Relaxed surfaces of BaAgInSn2 (I4mm)

Miller indices refer to the conventional cell with roughly a = 5.0 Å, c = 11.7 Å. A slab's termination, or an adsorbate's site, needn't be the most stable one. Unless it was free, the lattice is the bulk crystal's, which may come from another functional.

A (112) slab (5 Ag, 5 Ba, 5 In and 10 Sn atoms), relaxed in r2SCAN with the first 7 atoms held:
25
Lattice="6.8291 0 0 0 6.9996 0 0 0 29.2208" pbc="T T F"
In 4.287 3.5 12.305
Ag 0.148 0 13.911
Sn 4.883 1.75 14.699
Ba 1.422 3.5 14.671
Sn 4.883 5.25 14.699
In 2.493 0 15.31
Ag 5.184 3.5 16.916
Ag 3.211 0 8.417
Sn 1.266 2.004 8.671
Sn 1.266 4.995 8.671
Ba 4.682 3.5 8.754
In 5.902 0 8.883
Ag 1.834 3.5 11.099
Sn 6.604 1.623 11.554
Sn 6.604 5.377 11.554
Ba 3.165 0 11.728
Ba 6.49 0 17.548
Sn 3.123 1.692 17.796
Sn 3.123 5.307 17.796
In 0.745 3.5 18.269
Ag 3.587 0 20.105
Ba 4.834 3.5 20.624
Sn 1.527 1.928 20.764
Sn 1.527 5.072 20.764
In 6.146 0 21.174

A (110) slab (10 Ag, 10 Ba, 10 In and 20 Sn atoms), relaxed in r2SCAN:
50
Lattice="6.9996 0 0 0 11.7282 0 0 0 33.299" pbc="T T F"
In 0 4.535 8.118
Ba 3.5 5.886 8.183
Ag 0 7.249 8.553
Sn 1.948 2.885 9.635
Sn 5.051 2.885 9.635
Sn 2.021 8.83 9.677
Sn 4.979 8.83 9.677
In 0 10.563 11.01
Ag 0 1.556 11.232
Ba 3.5 0.063 11.367
In 3.5 4.679 11.55
Ba 0 5.89 11.627
Ag 3.5 7.378 11.651
Sn 1.668 2.898 13.115
Sn 5.332 2.898 13.115
Sn 1.62 8.819 13.122
Sn 5.38 8.819 13.122
Ba 0 0.039 14.808
Ag 3.5 1.525 14.794
In 3.5 10.517 14.778
In 0 4.618 15.028
Ba 3.5 5.897 14.989
Ag 0 7.351 14.995
Sn 1.828 8.761 16.63
Sn 5.172 8.761 16.63
Sn 1.828 2.897 16.669
Sn 5.172 2.897 16.669
Ba 3.5 0.033 18.31
Ag 0 1.487 18.304
In 0 10.482 18.271
In 3.5 4.653 18.521
Ba 0 5.903 18.491
Ag 3.5 7.389 18.505
Sn 1.62 2.955 20.177
Sn 5.38 2.955 20.177
Sn 1.668 8.762 20.184
Sn 5.332 8.762 20.184
Ag 3.5 1.514 21.648
Ba 0 0.025 21.672
In 3.5 10.543 21.749
Ba 3.5 5.927 21.932
Ag 0 7.42 22.067
In 0 4.699 22.289
Sn 2.021 2.966 23.622
Sn 4.979 2.966 23.622
Sn 1.948 8.749 23.664
Sn 5.051 8.749 23.664
Ag 0 1.385 24.746
Ba 3.5 0.022 25.116
In 0 10.399 25.181

A (100) slab (6 Ag, 6 Ba, 6 In and 12 Sn atoms), relaxed in r2SCAN:
30
Lattice="4.9495 0 0 0 11.7282 0 0 0 28.1737" pbc="T T F"
In 0 7.204 7.811
Sn 2.475 8.912 7.815
Sn 2.475 2.965 8.011
Ag 0 4.462 8.069
Ba 0 11.663 8.053
Sn 0 2.903 10.328
In 2.475 1.162 10.419
Ba 2.475 5.911 10.357
Sn 0 8.79 10.392
Ag 2.475 10.155 10.419
Ag 0 4.314 12.771
In 0 7.035 12.837
Sn 2.475 2.931 12.897
Sn 2.475 8.789 12.923
Ba 0 11.655 12.888
In 2.475 1.171 15.336
Sn 0 2.924 15.251
Ba 2.475 5.791 15.286
Sn 0 8.795 15.276
Ag 2.475 10.178 15.403
Ba 0 0.047 17.817
Sn 2.475 2.926 17.782
Ag 0 4.291 17.755
In 0 7.026 17.754
Sn 2.475 8.767 17.846
Ba 2.475 5.799 20.12
Ag 2.475 10.326 20.105
Sn 0 8.829 20.162
In 2.475 1.34 20.362
Sn 0 3.048 20.359

A (213) slab (6 Ag, 6 Ba, 6 In and 12 Sn atoms), relaxed in r2SCAN with the first 12 atoms held:
30
Lattice="6.8291 0 0 1.7936 10.921 0 0 0 27.1249" pbc="T T F"
Ba 5.009 9.271 11.52
Ag 1.942 1.924 11.752
Sn 6.677 0.025 12.029
Sn 6.677 3.39 12.992
In 4.287 1.539 13.098
Ba 3.216 5.08 13.446
Ag 1.942 8.654 13.678
Sn 6.677 6.754 13.955
Sn 6.677 10.119 14.918
In 4.287 8.268 15.024
Ba 1.422 0.888 15.373
Ag 6.977 4.462 15.605
Sn 3.179 8.307 8.412
Ag 5.113 10.385 8.424
In 7.788 10.138 8.929
Sn 1.359 1.265 9.045
Ba 4.85 2.64 9.662
Sn 1.484 4.146 10.028
Ag 3.534 6.072 10.088
Sn 1.515 7.882 10.935
In 6.104 5.818 11.047
Sn 4.87 2.457 15.875
In 2.611 4.059 17
Sn 4.935 6.022 16.974
Ba 1.442 7.638 17.171
Ag 5.157 0.159 17.621
Sn 4.935 9.087 17.9
In 2.698 10.753 18.722
Sn 3.092 1.775 18.863
Ba 6.39 3.195 18.938
